Relaxed structures: amorphous In40Sn40W20 oxide

A learned potential made each cell by melting and quenching, and DFT then relaxed it at 0 K.

A cell of the glass, with its volume free (In14O68Sn13W7), relaxed in r2SCAN+rVV10:
102
Lattice="11.0386 0 0 0 11.0386 0 0 0 11.0386" pbc="T T T"
O 0.974 1.46 0.389
O 9.282 2.221 0.375
O 7.446 9.514 0.535
O 10.26 5.293 0.631
O 10.162 10.546 0.567
O 1.918 6.254 0.712
In 10.961 3.339 0.791
O 5.912 1.104 0.859
O 3.021 3.907 0.93
O 7.612 4.631 0.863
In 5.575 5.242 0.921
Sn 7.377 2.612 1.109
W 0.864 10.724 1.061
O 5.618 7.299 1.186
In 10.904 7.116 1.336
Sn 3.958 2.076 1.435
O 2.685 0.266 2.026
O 5.577 3.352 2.003
O 0.69 9.004 1.982
In 6.656 10.688 2.1
O 8.006 1.332 2.616
O 8.914 7.218 2.647
O 4.968 9.571 2.617
O 0.592 3.601 2.716
O 4.27 5.535 2.711
In 2.175 5.022 2.753
O 0.239 0.461 2.855
In 4.678 7.531 3.08
O 4.866 1.021 3.16
O 3.023 2.779 3.163
O 0.801 6.607 3.211
O 2.776 9.02 3.559
O 7.924 9.978 3.575
W 3.712 10.685 3.562
Sn 9.377 0.367 3.827
Sn 1.211 2.058 3.903
In 4.712 3.785 4.044
W 8.416 8.133 4.038
Sn 0.91 8.434 3.976
O 6.56 7.929 4.178
O 10.082 9.213 4.181
O 10.3 2.006 4.568
O 2.495 0.571 4.722
O 2.805 4.762 4.82
O 6.483 4.469 4.894
O 4.081 7.295 5.09
O 4.686 10.378 5.217
O 8.733 7.108 5.489
O 6.81 1.944 5.649
O 9.04 0.185 5.85
O 1.299 2.746 5.888
O 4.046 2.761 5.9
O 1.115 8.236 5.931
Sn 5.357 8.52 5.988
O 8.993 4.286 6.177
W 7.309 3.605 6.252
W 2.659 3.966 6.533
O 7.111 9.408 6.487
In 3.78 0.734 6.623
In 10.483 1.633 6.611
O 0.658 10.896 6.575
O 1.19 5.235 6.892
In 2.635 7.115 6.856
Sn 7.431 0.36 7.004
O 9.77 8.794 7.022
O 6.281 6.944 7.097
O 3.892 5.363 7.168
O 3.883 8.825 7.266
Sn 8.104 7.74 7.393
O 8.398 2.194 7.455
W 0.309 9.428 7.52
O 6.438 4.201 7.712
In 10.372 4.943 7.654
O 5.601 0.616 7.76
O 2.709 3.101 8.125
O 2.735 0.195 8.321
O 9.243 6.474 8.424
O 1.567 8.398 8.393
Sn 5.347 5.813 8.549
O 10.854 1.915 8.629
O 8.225 0.192 9.1
O 2.353 6.094 9.052
O 7.582 8.668 9.106
O 10.664 10.041 9.076
In 3.319 9.353 9.232
O 9.389 4.128 9.319
Sn 8.914 2.145 9.415
In 1.831 1.713 9.456
O 4.595 7.494 9.467
In 5.558 0.93 9.818
O 6.821 6.247 9.981
O 7.001 2.516 10.08
O 1.158 3.889 10.12
O 4.432 4.841 10.138
Sn 8.993 9.606 10.24
O 4.986 9.982 10.295
Sn 8.74 5.738 10.416
O 3.703 1.679 10.538
W 2.5 5.084 10.477
Sn 6.1 8.311 10.55
O 1.851 9.991 10.819
O 9.548 7.698 10.867

A cell of the glass, with its volume free (In12O65Sn13W7), relaxed in r2SCAN+rVV10:
97
Lattice="11.0847 0 0 0 11.0847 0 0 0 11.0847" pbc="T T T"
Sn 1.946 7.922 0.012
W 5.145 9.946 0.083
Sn 1.103 4.821 0.239
O 3.618 0.091 0.3
O 9.641 0.04 0.392
In 9.989 2.014 0.365
O 6.393 8.703 0.536
O 10.309 5.503 0.566
In 3.724 2.177 0.657
O 2.822 4.034 0.842
O 8.555 3.359 0.874
O 8.75 7.401 0.91
O 0.809 9.423 1.028
O 3.469 8.794 1.107
In 3.86 5.755 1.254
O 1.774 6.415 1.399
Sn 6.738 6.991 1.516
O 0.223 3.371 1.713
Sn 2.407 10.423 1.804
O 5.052 3.218 1.923
O 7.016 1.293 2.098
O 2.387 1.319 2.153
Sn 7.102 3.281 2.238
O 5.307 10.357 2.162
O 7.513 5.272 2.286
In 9.671 4.732 2.361
O 8.245 9.988 2.49
O 5.093 6.488 2.706
In 9.374 8.231 2.845
W 6.861 10.879 3.066
Sn 1.166 2.409 3.315
O 7.428 7.611 3.378
O 10.806 0.955 3.454
O 8.755 3.26 3.52
O 10.152 6.395 3.608
O 2.246 9.95 3.733
O 2.52 3.777 3.792
Sn 4.401 3.322 3.953
O 6.316 3.736 4.132
O 10.675 9.303 4.069
In 6.459 5.861 4.315
O 7.661 0.763 4.601
O 4.384 1.471 4.591
In 4.078 9.277 4.597
O 5.982 10.083 4.581
Sn 9.425 1.88 4.717
O 0.019 3.315 4.798
O 3.177 7.484 5.039
W 0.543 10.544 4.984
O 1.668 1.056 5.086
O 4.423 5.015 5.314
In 9.724 6.418 5.586
O 5.684 7.377 5.726
O 10.231 0.326 5.901
O 7.734 5.793 6.079
In 6.334 0.313 6.303
Sn 3.305 1.236 6.317
W 3.498 6.25 6.313
O 1.236 9.656 6.324
O 1.839 5.604 6.421
O 8.804 8.121 6.407
O 3.992 10.365 6.362
O 8.972 2.617 6.549
Sn 0.776 3.837 6.577
W 7.049 7.844 6.868
O 10.331 5.071 7.003
O 5.111 1.74 7.13
O 2.612 3.071 7.082
O 6.519 9.474 7.201
O 7.941 0.495 7.626
O 0.224 2.221 7.625
O 3.609 7.648 7.65
In 8.379 4.43 7.686
W 9.541 1.228 7.91
O 4.43 5.417 7.905
In 2.874 9.599 8.02
O 2.487 0.557 8.065
In 5.006 3.399 8.34
O 6.663 7.114 8.465
O 10.522 10.912 8.491
O 6.863 3.905 8.817
Sn 1.777 2.156 9.051
O 8.938 6.061 9.188
Sn 4.814 6.903 9.311
O 9.287 2.201 9.361
O 0.92 3.896 9.599
O 4.555 9.014 9.634
O 1.612 9.3 9.638
O 3.674 2.588 9.708
O 9.899 8.67 9.95
O 0.531 6.747 10.088
O 3.165 6.516 10.322
W 9.784 6.947 10.432
Sn 11.056 10.365 10.371
O 6.08 0.152 10.539
O 0.901 1.17 10.587
O 5.648 6.148 11.06

A cell of the glass, with its volume free (In14O68Sn13W7), relaxed in r2SCAN+rVV10:
102
Lattice="11.0321 0 0 0 11.0321 0 0 0 11.0321" pbc="T T T"
Sn 4.941 3.221 0.088
O 8.54 0.978 0.293
W 9.536 5.333 0.308
O 3.153 2.322 0.418
O 9.775 3.636 0.576
O 3.531 7.879 0.758
Sn 1.78 6.777 0.89
O 0.369 1.163 1.024
W 9.983 0.102 1.079
O 5.562 1.494 1.179
O 8.344 9.531 1.166
In 1.052 3.15 1.349
O 10.8 6.448 1.347
O 6.55 7.363 1.25
O 10.99 9.56 1.397
O 5.155 4.294 1.773
O 2.14 4.987 1.85
O 8.721 5.383 2.208
W 7.24 8.913 2.403
O 5.498 9.504 2.424
In 3.946 1.019 2.454
Sn 6.657 5.7 2.48
O 2.951 10.214 2.608
Sn 3.876 8.309 2.731
O 9.559 0.324 2.762
O 1.844 7.789 2.759
Sn 1.036 9.694 3.046
O 2.577 2.573 3.064
O 10.963 3.122 3.092
Sn 3.556 4.515 3.198
O 4.8 6.391 3.184
In 9.959 6.887 3.313
O 7.84 7.459 3.378
O 7.875 2.051 3.72
O 7.556 10.006 3.83
In 9.101 3.76 3.899
O 7.029 4.478 3.969
O 10.514 8.776 4.004
O 0.719 0.272 4.116
O 5.08 1.01 4.159
Sn 0.969 2.147 4.526
O 10.387 5.378 4.641
O 4.585 3.706 4.713
O 2.802 5.72 4.668
O 4.384 8.558 4.692
In 8.861 0.536 4.789
Sn 6.317 2.581 4.886
In 5.718 10.229 5.043
In 4.599 6.583 5.42
O 10.156 2.228 5.504
O 1.628 3.642 5.635
Sn 1.048 5.548 5.764
O 6.653 6.621 5.766
O 1.121 7.463 5.772
O 6.947 0.808 5.973
O 1.637 9.902 6.021
O 8.024 3.474 6.083
Sn 10.815 8.809 6.059
O 2.613 1.365 6.164
O 9.263 7.437 6.331
O 9.543 10.304 6.268
In 3.497 3.467 6.595
O 6.811 9.119 6.561
O 4.431 10.468 6.74
O 5.5 2.803 6.955
W 7.587 7.569 6.994
O 4.551 5.34 7.133
W 2.667 10.836 7.106
W 9.323 3.002 7.314
O 10.766 4.116 7.497
O 1.897 5.671 7.641
In 5.749 0.907 7.789
O 9.587 1.408 8.014
O 10.931 9.019 8.105
In 6.331 4.346 8.209
O 7.012 6.321 8.296
In 9.023 10.376 8.33
O 1.275 0.414 8.361
O 2.712 3.208 8.543
O 2.511 9.235 8.475
O 8.264 3.653 8.627
O 8.13 8.449 8.738
O 3.848 0.534 8.842
O 7.216 0.076 8.908
In 3.714 6.142 8.891
Sn 1.085 4.499 9.042
O 4.845 7.801 9.241
W 0.914 9.583 9.547
Sn 2.296 1.578 9.741
O 5.994 2.225 9.738
O 5.092 4.782 9.88
O 10.585 5.583 9.872
In 6.746 7.603 10.125
O 10.355 10.452 10.106
In 3.945 9.428 10.185
O 0.821 2.918 10.256
O 2.269 5.63 10.311
O 1.049 8.102 10.501
O 7.912 5.777 10.747
O 2.122 10.646 10.656
Sn 6.695 0.578 10.779
O 5.858 9.799 10.841

A cell of the glass, with its volume free (In12O65Sn13W7), relaxed in r2SCAN+rVV10:
97
Lattice="10.9057 0 0 0 10.9057 0 0 0 10.9057" pbc="T T T"
O 3.033 9.454 0.218
O 10.54 3.021 0.365
O 10.425 0.213 0.456
O 7.677 0.736 0.579
O 8.075 3.374 0.786
Sn 2.105 6.592 0.802
W 9.241 1.718 0.85
O 6.615 5.659 1.01
O 5.305 10.607 1.036
O 3.755 5.272 1.051
O 2.188 2.562 1.228
O 5.063 2.555 1.152
In 1.064 9.855 1.194
O 5.009 7.822 1.447
O 7.656 8.646 1.61
W 4.103 9.421 1.74
In 0.82 3.964 1.905
O 2.401 8.114 2.222
O 2.637 10.768 2.21
In 5.193 4.343 2.258
O 0.892 5.991 2.362
O 9.503 1.516 2.534
In 3.533 1.706 2.512
O 10.478 9.077 2.469
In 6.581 7.088 2.798
Sn 8.64 9.563 3.107
O 3.689 3.649 3.464
O 6.717 4.876 3.529
O 4.447 9.568 3.528
In 0.821 7.761 3.586
O 7.254 10.873 3.647
O 0.354 3.339 3.758
O 8.042 7.878 4.028
O 4.912 6.781 4.231
O 3.621 1.168 4.477
O 1.422 9.875 4.507
O 9.581 10.017 4.882
O 6.206 2.53 5.022
O 8.884 3.447 4.961
W 7.317 4.196 5.209
Sn 3.403 10.254 5.185
O 10.844 1.388 5.356
In 3.936 3.016 5.408
O 10.842 7.817 5.425
Sn 6.837 0.524 5.47
W 0.143 3.381 5.542
O 10.755 5.147 5.732
O 7.697 5.858 5.708
O 3.246 8.327 5.717
W 0.177 10.589 5.704
W 4.168 6.706 5.867
O 1.819 3.278 6.044
In 8.54 7.798 6.054
O 4.914 4.852 6.16
O 5.173 10.579 6.202
O 2.488 6.005 6.272
O 2.045 0.144 6.619
O 7.348 9.342 6.692
O 8.142 1.047 6.798
Sn 0.612 6.606 6.875
O 7.233 3.786 7.096
O 5.178 7.405 7.181
O 4.172 2.219 7.325
O 10.319 3.016 7.408
O 10.424 10.344 7.365
O 9.495 6.984 7.668
Sn 5.764 9.356 7.904
Sn 8.371 2.478 8.089
In 5.393 3.786 8.062
O 0.892 8.151 8.153
Sn 2.889 0.991 8.315
O 3.897 10.022 8.356
O 0.475 5.64 8.688
O 1.833 2.711 9.095
In 2.506 8.797 9.21
Sn 0.177 3.779 9.31
O 9.041 4.106 9.326
O 6.761 5.377 9.343
O 6.506 10.737 9.28
Sn 10.402 10.708 9.302
O 6.701 2.624 9.37
O 1.467 10.764 9.416
O 9.41 1.489 9.493
O 4.258 4.604 9.493
Sn 10.308 7.356 9.459
O 6.072 8.137 9.583
O 9.274 9.118 9.749
O 3.943 1.592 9.97
O 3.127 7.017 10.013
In 5.063 6.456 10.4
Sn 5.838 1.267 10.604
Sn 3.131 3.459 10.625
W 7.911 4.922 10.625
In 7.336 9.387 10.673
O 9.133 6.242 10.809
O 1.429 4.77 10.857
O 0.702 7.948 10.899
